Relaxed structures from a DFT study of Mn at the Σ5 (001) twist grain boundary in fcc Rh

They can include metastable forms and reference structures, such as a clean host or a free molecule. Learned potentials proposed many of the starting structures, and made any amorphous part.

A bicrystal and its third vector (MnRh149, net moment 3.3 μB), relaxed in r2SCAN:
150
Lattice="6.0093 6.0093 0.0017 -6.0093 6.0093 0.0003 -1.7914 2.9953 29.0201" pbc="T T T"
Rh 1.2 3.609 0.054
Rh 1.199 9.619 0.052
Rh -1.802 6.614 1.848
Rh 4.207 6.613 1.849
Rh 0.625 1.82 2.097
Rh -0.585 4.188 2.096
Rh -4.228 5.395 2.094
Rh 1.782 5.394 2.097
Rh 0.626 7.829 2.097
Rh -3.017 9.037 2.098
Rh 2.992 9.037 2.098
Rh -0.584 10.197 2.097
Rh -1.204 2.394 3.912
Rh -2.399 4.824 3.916
Rh 3.612 4.823 3.917
Rh -0.011 6.015 3.916
Rh -3.593 7.209 3.916
Rh 2.416 7.209 3.916
Rh -1.204 8.403 3.915
Rh -0.011 12.024 3.917
Rh 1.205 3.608 3.954
Rh 1.205 9.618 3.952
Rh 0.602 1.795 5.826
Rh -0.606 4.211 5.825
Rh -4.203 5.419 5.827
Rh 1.806 5.419 5.829
Rh -1.8 6.611 5.826
Rh 4.207 6.612 5.827
Rh 0.602 7.807 5.827
Rh -2.995 9.013 5.828
Rh 3.014 9.015 5.827
Rh -0.608 10.22 5.827
Rh -1.193 2.406 7.72
Rh 1.197 3.606 7.732
Rh -2.408 4.804 7.726
Rh 0.002 6.011 7.729
Rh -3.597 7.22 7.73
Rh 2.412 7.222 7.729
Rh -1.193 8.415 7.725
Rh 1.197 9.618 7.733
Rh -2.41 10.813 7.729
Rh 0 12.02 7.728
Rh -0.595 4.216 9.631
Rh -4.205 5.412 9.628
Rh 1.805 5.411 9.63
Rh -1.802 6.603 9.625
Rh 4.203 6.606 9.628
Rh -5.401 7.809 9.633
Rh 0.611 7.813 9.631
Rh -3.011 9.017 9.631
Rh 3 9.021 9.632
Rh -0.6 10.228 9.632
Rh -1.202 2.406 11.506
Rh 1.201 3.619 11.539
Rh -2.412 4.807 11.535
Rh 0.015 6.01 11.544
Rh -3.607 7.198 11.542
Rh 2.408 7.2 11.536
Rh -1.202 8.415 11.507
Rh 1.206 9.63 11.547
Rh -2.413 10.822 11.545
Rh 0.014 12.024 11.536
Rh -0.618 4.193 13.364
Rh -1.782 6.63 13.357
Rh 4.226 6.63 13.365
Rh -5.423 7.83 13.364
Rh 0.587 7.831 13.356
Rh -2.987 8.999 13.357
Rh 3.022 9 13.364
Rh -0.618 10.201 13.358
Rh -4.204 5.41 13.607
Rh 1.805 5.41 13.609
Rh -1.195 2.406 15.415
Mn -1.194 8.414 15.408
Rh 1.247 7.199 15.65
Rh 0.009 4.845 15.659
Rh -2.41 5.974 15.651
Rh -4.762 7.214 15.656
Rh -3.634 9.633 15.654
Rh 2.376 9.617 15.663
Rh 0.026 10.854 15.651
Rh -2.394 11.982 15.661
Rh -1.796 4.197 17.479
Rh -4.198 5.41 17.512
Rh 1.811 5.41 17.513
Rh -0.593 6.629 17.476
Rh -2.977 7.814 17.476
Rh 3.025 7.811 17.48
Rh -5.41 9.016 17.48
Rh 0.592 9.014 17.477
Rh -1.794 10.199 17.478
Rh -0.59 12.631 17.479
Rh -1.191 2.405 19.397
Rh 0.005 4.799 19.397
Rh -2.384 6.015 19.39
Rh -4.807 7.213 19.395
Rh 1.208 7.221 19.392
Rh -1.191 8.414 19.391
Rh -3.593 9.606 19.39
Rh 2.422 9.613 19.394
Rh -0.001 10.814 19.392
Rh -2.391 12.03 19.397
Rh -1.801 4.206 21.288
Rh -4.198 5.41 21.292
Rh 1.811 5.41 21.294
Rh -0.585 6.61 21.293
Rh -2.996 7.806 21.286
Rh 3.015 7.803 21.29
Rh -5.401 9.022 21.291
Rh 0.61 9.02 21.289
Rh -1.799 10.217 21.288
Rh -0.583 12.622 21.295
Rh 0.014 4.809 23.194
Rh -2.394 6.004 23.191
Rh -4.798 7.221 23.192
Rh 1.211 7.219 23.193
Rh -7.208 8.414 23.192
Rh -1.199 8.414 23.187
Rh -3.595 9.616 23.19
Rh 2.414 9.613 23.19
Rh 0.017 10.818 23.193
Rh -2.391 12.013 23.194
Rh -1.785 4.209 25.09
Rh -4.198 5.417 25.094
Rh -0.594 6.61 25.089
Rh -2.994 7.807 25.088
Rh 3.016 7.806 25.092
Rh -5.408 9.013 25.092
Rh 0.602 9.011 25.09
Rh -1.783 10.219 25.09
Rh -4.199 11.427 25.096
Rh -0.592 12.621 25.091
Rh 0.006 4.82 27.004
Rh -2.382 6.015 27.003
Rh -4.81 7.209 27.002
Rh 1.198 7.208 27.004
Rh -7.197 8.401 27.005
Rh -1.188 8.401 27.005
Rh -3.594 9.614 26.968
Rh 2.414 9.614 26.968
Rh 0.006 10.829 27.004
Rh -2.381 12.024 27.005
Rh -1.809 4.186 28.822
Rh -4.174 5.393 28.818
Rh -3.016 7.827 28.824
Rh 2.992 7.826 28.825
Rh -5.383 9.037 28.823
Rh 0.625 9.037 28.823
Rh -1.809 10.194 28.825
Rh -4.175 11.402 28.819

A bicrystal and its third vector (MnRh74, net moment 3.7 μB), relaxed in r2SCAN:
75
Lattice="6.0093 0 0.0006 0 6.0093 0.0012 -1.7922 2.9963 29.0302" pbc="T T T"
Rh 1.203 3.608 0.054
Rh 4.206 0.607 1.849
Rh 0.625 1.824 2.098
Rh 2.992 3.03 2.098
Rh 5.425 4.191 2.099
Rh 1.782 5.398 2.097
Rh 2.416 1.203 3.917
Rh 4.805 2.397 3.915
Rh 3.611 4.827 3.918
Rh -0.011 6.018 3.917
Rh 1.205 3.612 3.954
Rh 4.208 0.605 5.828
Rh 0.601 1.8 5.828
Rh 3.014 3.008 5.828
Rh 5.402 4.214 5.828
Rh 1.807 5.422 5.827
Rh 2.411 1.215 7.729
Rh 4.816 2.409 7.723
Rh 1.198 3.61 7.733
Rh 3.601 4.808 7.729
Rh 0.001 6.013 7.729
Rh 0.61 1.804 9.633
Rh 3 3.014 9.633
Rh 5.413 4.22 9.633
Rh 1.805 5.415 9.63
Rh 4.205 6.609 9.628
Rh 2.409 1.193 11.538
Rh 4.807 2.409 11.511
Rh 1.2 3.624 11.543
Rh 3.596 4.81 11.54
Rh 0.015 6.019 11.54
Rh 0.586 1.821 13.36
Rh 3.023 2.997 13.361
Rh -0.614 4.194 13.361
Rh 4.223 6.633 13.362
Rh 1.804 5.414 13.613
Mn 4.816 2.406 15.418
Rh 2.362 3.609 15.661
Rh 0.01 4.859 15.66
Rh 3.615 5.961 15.66
Rh 1.258 7.215 15.658
Rh 0.595 3.012 17.491
Rh 4.209 4.194 17.49
Rh 1.811 5.411 17.52
Rh -0.587 6.627 17.489
Rh 3.028 7.809 17.49
Rh -1.191 2.405 19.405
Rh 2.423 3.603 19.404
Rh 0.004 4.798 19.406
Rh 3.62 6.023 19.406
Rh 1.201 7.216 19.406
Rh 0.61 3.014 21.299
Rh 4.208 4.208 21.299
Rh 1.811 5.411 21.306
Rh -0.583 6.612 21.304
Rh 3.015 7.804 21.299
Rh -1.199 2.405 23.201
Rh 2.414 3.605 23.2
Rh 0.016 4.81 23.205
Rh 3.617 6.004 23.203
Rh 1.211 7.22 23.205
Rh 0.602 3.003 25.101
Rh 4.225 4.21 25.101
Rh 1.811 5.418 25.109
Rh -0.594 6.611 25.101
Rh 3.016 7.807 25.101
Rh 2.416 3.605 26.978
Rh 0.006 4.82 27.015
Rh 3.628 6.016 27.016
Rh 1.199 7.209 27.015
Rh -1.188 8.402 27.017
Rh 0.626 3.028 28.833
Rh 4.201 4.185 28.836
Rh 1.834 5.393 28.83
Rh 2.993 7.827 28.836
